Computed properties of Zr3SnSi (Cmmm)

Zr3SnSi was modelled from Zr3GeSi (Cmmm; itself a constructed crystal) by replacing Ge by Sn.

r2SCAN: meta-GGA DFT (VASP), gave the structure
PBEsol: plane-wave DFT (VASP), relaxed for itself
MACE-MPA-0: machine-learned potential, relaxed for itself
LDA: plane-wave DFT (GPAW), at the r2SCAN geometry

Computing times, on virtual CPUs of a shared Intel Xeon server
Method | k-points | One run
r2SCAN (VASP) | 5×5×9 | not given
PBEsol (VASP) | 5×5×9 | not given
LDA (GPAW) | 5×5×9 | 8 min on 4 CPUs
TPSS (VASP) | 5×5×9 | not given
MACE-MPA-0 | n/a | under 1 s on 1 CPU
One run is the wall time to compute the 10-atom cell from scratch, at fixed geometry with those k-points, plus any analysis of its bands, orbitals and charges, which differs between methods.

The density of states is a broadened average over interpolated bands, and can be 20% or more from the value at the Fermi level itself.

Property | Method and value
Formation energy (eV/atom) | r2SCAN gives −0.733, PBEsol gives −0.756, MACE-MPA-0 gives −0.665
Volume per atom (Å³) | r2SCAN gives 20.77, PBEsol gives 20.17, MACE-MPA-0 gives 20.83
Bulk modulus (GPa) | MACE-MPA-0 gives 111
Density of states within 0.4 eV of E_F (states/eV per atom) | r2SCAN gives 0.71, PBEsol gives 0.74, LDA gives 0.77

It has no band gap in r2SCAN, and the states at the Fermi level are mainly Zr d.

At 0 K, MACE-MPA-0 finds no imaginary vibration in a supercell of 20 atoms.

The crystal is orthorhombic (Cmmm). Its primitive cell in extended XYZ format, in Å:
10
Lattice="5.2697 -5.2568 0 5.2697 5.2568 0 0 0 3.7483" pbc="T T T"
Si 3.966 0 0
Si 6.573 0 0
Sn 5.27 -3.864 0
Sn 5.27 3.864 0
Zr 2.635 2.628 0
Zr 2.635 -2.628 0
Zr 1.985 0 1.874
Zr 8.555 0 1.874
Zr 5.27 -1.649 1.874
Zr 5.27 1.649 1.874